Relaxed structures: P4/mmm TiAl(001) on Pm-3m BaSnO3(100)

2 cells of TiAl(001) on 1 of BaSnO3(100), with [1-10] along [010]; the film is strained by +3.9% and +3.9% in the plane and −3.9% along its normal. The learned potential PET-MAD placed the film on the substrate, for up to three pairs of terminations. DFT then relaxed up to 6 Å on each side of the interface, with the rest of the substrate held and the rest of the film rigid, and the same atoms of each slab alone.

The interface (6 Al, 5 Ba, 15 O, 5 Sn and 6 Ti atoms), relaxed in r2SCAN+rVV10:
37
Lattice="4.1233 0 0 0 4.1233 0 0 0 43.2" pbc="T T F"
O 2.059 2.06 6.553
Ba 0.001 4.122 6.677
O 0 2.06 8.613
Sn 2.061 2.059 8.592
O 2.062 4.122 8.613
O 2.061 2.062 10.663
Ba 4.121 4.12 10.692
O 2.062 0 12.726
O 0 2.062 12.726
Sn 2.062 2.062 12.726
Ba 0 0 14.787
O 2.062 2.062 14.787
O 2.062 0 16.849
O 0 2.062 16.849
Sn 2.062 2.062 16.849
Ba 0 0 18.911
O 2.062 2.062 18.911
O 2.063 0.001 21.01
O 0.001 2.062 21.01
Sn 2.062 2.062 20.974
Ba 0.002 0.001 23.019
O 2.063 2.063 23.065
O 2.065 0.002 25.121
O 0.003 2.064 25.121
Sn 2.064 2.063 25.117
Ti 2.065 0.002 27.142
Ti 0.004 2.063 27.142
Al 0.004 0.002 29.088
Al 2.066 2.063 29.101
Ti 2.066 0.002 31.059
Ti 0.004 2.064 31.059
Al 0.004 0.002 32.995
Al 2.066 2.064 32.995
Ti 2.066 0 34.944
Ti 0.004 2.062 34.944
Al 0.005 0.001 36.744
Al 2.066 2.063 36.744

The strained slab of P4/mmm TiAl(001) alone (6 Al and 6 Ti atoms), relaxed in r2SCAN+rVV10:
12
Lattice="4.1233 0 0 0 4.1233 0 0 0 23.04" pbc="T T F"
Ti 2.071 0.003 6.721
Ti 0.009 2.064 6.721
Al 0.009 0.003 8.578
Al 2.071 2.064 8.578
Ti 2.071 0.003 10.541
Ti 0.009 2.064 10.541
Al 0.009 0.003 12.481
Al 2.071 2.064 12.481
Ti 2.07 0.001 14.429
Ti 0.009 2.062 14.429
Al 0.009 0.002 16.23
Al 2.071 2.063 16.23

The interface (6 Al, 5 Ba, 15 O, 5 Sn and 6 Ti atoms), relaxed in r2SCAN+rVV10:
37
Lattice="4.1233 0 0 0 4.1233 0 0 0 43.2" pbc="T T F"
O 2.059 2.06 6.565
Ba 0.001 4.122 6.689
O 0 2.06 8.626
Sn 2.061 2.059 8.604
O 2.062 4.122 8.626
O 2.061 2.062 10.675
Ba 4.121 4.12 10.704
O 2.062 0 12.738
O 0 2.062 12.738
Sn 2.062 2.062 12.738
Ba 0 0 14.8
O 2.062 2.062 14.8
O 2.062 0 16.861
O 0 2.062 16.861
Sn 2.062 2.062 16.861
Ba 0 0 18.923
O 2.062 2.062 18.923
Sn 2.063 2.063 20.987
O 2.063 0.001 21.065
O 0.001 2.063 21.066
Ba 0.002 0.002 23.045
O 2.064 2.064 23.111
Sn 2.065 2.065 25.138
O 2.066 0.003 25.272
O 0.004 2.066 25.272
Al 2.067 0.004 27.183
Al 0.005 2.066 27.183
Ti 2.067 2.066 28.902
Ti 0.005 0.004 28.996
Al 2.067 0.005 30.912
Al 0.005 2.066 30.912
Ti 0.005 0.005 32.818
Ti 2.067 2.066 32.818
Al 2.067 0.008 34.76
Al 0.005 2.069 34.76
Ti 0.004 0.004 36.584
Ti 2.065 2.066 36.584

The strained slab of P4/mmm TiAl(001) alone (6 Al and 6 Ti atoms), relaxed in r2SCAN+rVV10:
12
Lattice="4.1233 0 0 0 4.1233 0 0 0 23.04" pbc="T T F"
Al 2.074 0.009 6.769
Al 0.012 2.071 6.769
Ti 0.012 0.009 8.563
Ti 2.073 2.071 8.562
Al 2.073 0.009 10.532
Al 0.011 2.07 10.531
Ti 0.011 0.008 12.463
Ti 2.073 2.07 12.463
Al 2.073 0.011 14.405
Al 0.011 2.073 14.405
Ti 0.009 0.008 16.23
Ti 2.071 2.069 16.23
